Relaxed structures from a DFT study of these cases:
- bulk polar (Pca21) Hf0.5Zr0.5O2; ordered alloy, stress-free
- bulk fluorite-type CoSi2; stress-free
- a shorted capacitor of polar (Pca21) Hf0.5Zr0.5O2 (001) between Si-ended CoSi2(001) electrodes; 8 cation planes thick, ordered alloy, fluorite-type CoSi2 strained to fit the film, abrupt single-domain model

They can include metastable forms, forms that only their symmetry keeps from distorting, and reference structures, such as a clean host or a free molecule. Many lattices were held, and may come from another functional. Learned potentials proposed many of the starting structures, and made any amorphous part.

A periodic stack of film and electrode (6 Co, 8 Hf, 30 O, 16 Si and 8 Zr atoms), relaxed in r2SCAN+rVV10 with its third lattice vector free:
68
Lattice="0.0015 5.0351 0 -5.2453 0 0 -0.3578 2.4743 30.8316" pbc="T T T"
O -1.869 0.945 0.673
O -4.499 1.597 0.692
O -1.194 3.603 1.226
O -3.84 3.982 1.223
Hf -5.059 2.621 2.464
Zr -2.443 4.984 2.463
O -0.688 0.957 3.238
O -3.319 1.632 3.217
O -1.388 3.621 3.751
O -4.031 3.985 3.753
Zr -2.77 2.621 5.006
Hf -0.151 4.965 5.002
O -1.896 0.928 5.75
O -4.524 1.6 5.778
O -1.184 3.608 6.29
O -3.828 3.978 6.288
Hf -5.062 2.63 7.539
Zr -2.444 4.98 7.54
O -0.693 0.966 8.316
O -3.321 1.633 8.292
O -1.386 3.623 8.822
O -4.028 3.989 8.825
Zr -2.765 2.621 10.077
Hf -0.146 4.972 10.074
O -1.887 0.939 10.833
O -4.516 1.595 10.865
O -1.174 3.617 11.356
O -3.819 3.975 11.358
Hf -5.054 2.641 12.618
Zr -2.437 4.979 12.614
O -3.336 1.622 13.397
O -0.714 6.026 13.436
O -1.356 3.605 13.882
O -3.998 4.021 13.895
Zr -2.823 2.639 15.182
Hf -0.204 4.954 15.17
O -4.171 6.303 16.111
O -1.51 6.329 16.152
O -4.148 3.756 16.381
O -1.487 3.825 16.362
Hf -0.216 2.486 17.511
Zr -2.836 5.098 17.565
Si -4.167 3.806 19.711
Si -1.531 3.797 19.706
Si -4.159 6.322 19.687
Si -1.531 6.321 19.688
Co -2.85 2.54 21.106
Co -5.472 5.071 21.111
Si -4.162 3.803 22.506
Si -1.542 3.804 22.49
Si -4.161 6.323 22.504
Si -1.543 6.319 22.515
Co -5.478 2.559 23.887
Co -2.851 5.048 23.889
Si -4.17 6.323 25.209
Si -1.544 6.317 25.216
Si -4.158 3.806 25.263
Si -1.539 3.795 25.265
Co -2.857 2.51 26.678
Co -5.479 5.086 26.677
Si -1.646 6.214 27.902
Si -4.273 6.421 27.908
Si -1.382 3.675 28.034
Si -4.01 3.919 28.014
O -1.755 6.199 29.583
O -4.381 6.427 29.588
Zr -3.131 5.1 30.75
Hf -0.506 7.422 30.792

A periodic stack of film and electrode (6 Co, 8 Hf, 30 O, 16 Si and 8 Zr atoms), relaxed in r2SCAN+rVV10 with its third lattice vector free:
68
Lattice="0.0015 5.0351 0 -5.2453 0 0 0.3464 2.5318 30.5572" pbc="T T T"
Zr -2.766 2.537 0.026
Hf -0.132 5.008 0.028
O -1.83 0.904 0.772
O -4.476 1.594 0.806
O -1.185 3.55 1.167
O -3.837 4.011 1.161
Hf -5.075 2.623 2.519
Zr -2.453 4.969 2.519
O -3.313 1.639 3.226
O -0.689 0.94 3.253
O -1.388 3.601 3.752
O -4.032 3.992 3.753
Hf -0.159 4.959 5.045
Zr -2.778 2.607 5.052
O -1.918 0.895 5.734
O -4.545 1.618 5.756
O -1.202 3.583 6.299
O -3.847 3.986 6.298
Hf -5.063 2.624 7.574
Zr -2.442 4.964 7.582
O -3.3 1.652 8.248
O -0.672 0.92 8.274
O -1.369 3.589 8.834
O -4.014 3.995 8.836
Zr -2.779 2.608 10.108
Hf -0.159 4.954 10.101
O -4.557 1.63 10.789
O -1.928 5.915 10.766
O -1.211 3.579 11.369
O -3.855 3.99 11.368
Hf -5.059 2.629 12.627
Zr -2.438 4.954 12.638
O -3.28 1.667 13.267
O -0.649 5.935 13.292
O -1.353 3.576 13.903
O -4 4 13.905
Zr -2.786 2.585 15.146
Hf -0.167 4.975 15.139
O -4.565 1.65 15.795
O -1.937 5.899 15.757
O -1.234 3.569 16.468
O -3.88 4.007 16.468
Hf -5.001 2.733 17.69
Zr -2.383 4.845 17.718
O -0.998 6.263 18.319
O -3.632 6.382 18.315
Si -3.694 3.783 19.984
Si -1.041 3.775 19.977
Si -3.642 6.286 20.045
Si -1.051 6.283 20.047
Co -2.359 2.509 21.291
Co -4.982 5.074 21.298
Si -3.666 3.793 22.726
Si -1.048 3.791 22.714
Si -3.67 6.311 22.759
Si -1.044 6.311 22.764
Co 0.264 2.551 24.105
Co -2.354 5.036 24.105
Si -3.668 3.796 25.48
Si -1.044 3.795 25.496
Si -3.665 6.313 25.474
Si -1.046 6.312 25.461
Co -2.358 2.519 26.863
Co 0.268 5.074 26.858
Si -3.657 3.792 28.248
Si -1.027 3.798 28.221
Si -3.69 6.314 28.292
Si -1.065 6.309 28.313

A periodic stack of film and electrode (6 Co, 8 Hf, 32 O, 16 Si and 8 Zr atoms), relaxed in r2SCAN+rVV10 with its third lattice vector free:
70
Lattice="0.0015 5.0351 0 -5.2453 0 0 -2.5076 -0.0524 31.0482" pbc="T T T"
O -1.897 0.933 0.647
O -4.529 1.62 0.665
O -1.225 3.596 1.24
O -3.871 4.001 1.239
Hf -5.071 2.63 2.497
Zr -2.451 4.989 2.501
O -0.682 0.934 3.203
O -3.313 1.664 3.182
O -1.381 3.607 3.76
O -4.025 4.005 3.762
Zr -2.785 2.63 5.036
Hf -5.41 4.966 5.03
O -1.929 0.905 5.704
O -4.558 1.636 5.73
O -1.214 3.598 6.294
O -3.859 4.001 6.293
Hf -5.071 2.639 7.559
Zr -2.45 4.98 7.566
O -3.307 1.669 8.231
O -0.68 0.934 8.257
O -1.377 3.604 8.823
O -4.021 4.01 8.825
Zr -2.788 2.624 10.094
Hf -5.412 4.969 10.087
O -1.936 0.897 10.754
O -4.564 1.644 10.776
O -1.217 3.594 11.357
O -3.861 4.004 11.355
Hf -5.064 2.643 12.614
Zr -2.443 4.969 12.623
O -5.902 0.915 13.284
O -3.286 1.68 13.255
O -1.358 3.59 13.891
O -4.005 4.012 13.892
Zr -2.787 2.594 15.131
Hf -5.416 4.985 15.127
O -1.94 0.875 15.75
O -4.565 1.657 15.787
O -6.478 3.577 16.457
O -3.88 4.013 16.455
Hf -5.001 2.737 17.676
Zr -2.384 4.85 17.708
O -6.239 1.227 18.308
O -3.631 1.352 18.311
Si -3.636 1.239 20.038
Si -6.292 1.251 20.034
Si -6.289 3.772 19.966
Si -3.701 3.777 19.967
Co -4.986 0.033 21.291
Co -2.363 2.508 21.282
Si -6.297 1.268 22.742
Si -3.673 1.271 22.74
Si -6.298 3.788 22.709
Si -3.674 3.784 22.709
Co -2.365 0.013 24.098
Co -4.986 2.526 24.098
Si -6.304 3.789 25.432
Si -3.679 3.787 25.44
Si -6.294 1.276 25.483
Si -3.673 1.262 25.478
Co -4.997 -0.024 26.891
Co -2.373 2.563 26.891
Si -3.788 3.685 28.135
Si -6.422 3.907 28.141
Si -3.507 1.137 28.228
Si -6.132 1.405 28.219
O -3.901 3.648 29.807
O -6.528 3.922 29.814
Zr -5.299 2.59 31.016
Hf -2.672 4.89 31.043
